Relaxed surfaces of CuNi2O3 (C2/m)

Miller indices refer to the conventional cell with roughly a = 5.3 Å, b = 2.9 Å, c = 7.5 Å, beta = 97.6°. A slab's termination, or an adsorbate's site, needn't be the most stable one. Unless it was free, the lattice is the bulk crystal's, which may come from another functional.

A (10-1) slab (10 Cu, 20 Ni and 30 O atoms), relaxed in r2SCAN+U:
60
Lattice="2.8672 0 0 0 17.1219 0 0 0 24.1874" pbc="T T F"
O 0 5.93 7.203
O 0 14.491 7.203
Cu 1.434 7.263 7.41
Cu 1.434 15.824 7.41
Ni 1.434 4.487 7.476
Ni 1.434 13.048 7.476
O 0 2.988 7.619
O 0 11.549 7.619
Ni 1.434 1.553 7.741
Ni 1.434 10.114 7.741
O 0 0.061 7.782
O 0 8.622 7.782
O 1.434 4.608 9.484
O 1.434 13.169 9.484
Ni 0 3.118 9.704
Ni 0 11.679 9.704
O 1.434 1.605 9.816
Cu 0 5.932 9.774
O 1.434 10.166 9.816
Cu 0 14.493 9.774
Ni 0 0.13 9.91
Ni 0 8.691 9.91
O 1.434 7.231 10.169
O 1.434 15.792 10.169
O 0 3.226 11.731
O 0 11.787 11.731
Ni 1.434 1.735 11.971
Ni 1.434 10.296 11.971
O 0 0.258 12.094
Cu 1.434 4.538 12.094
O 0 8.819 12.094
Cu 1.434 13.099 12.094
Ni 1.434 7.342 12.217
Ni 1.434 15.903 12.217
O 0 5.851 12.456
O 0 14.412 12.456
O 1.434 1.846 14.019
O 1.434 10.407 14.019
Ni 0 0.386 14.278
Ni 0 8.947 14.278
Cu 0 3.145 14.414
O 1.434 7.472 14.371
Cu 0 11.706 14.414
O 1.434 16.033 14.371
Ni 0 5.959 14.484
Ni 0 14.52 14.484
O 1.434 4.469 14.703
O 1.434 13.029 14.703
O 0 0.455 16.405
Ni 1.434 7.524 16.447
O 0 9.016 16.405
Ni 1.434 16.085 16.447
O 0 6.089 16.569
O 0 14.65 16.569
Ni 1.434 4.59 16.711
Ni 1.434 13.151 16.711
Cu 1.434 1.814 16.778
Cu 1.434 10.375 16.778
O 0 3.146 16.985
O 0 11.707 16.985
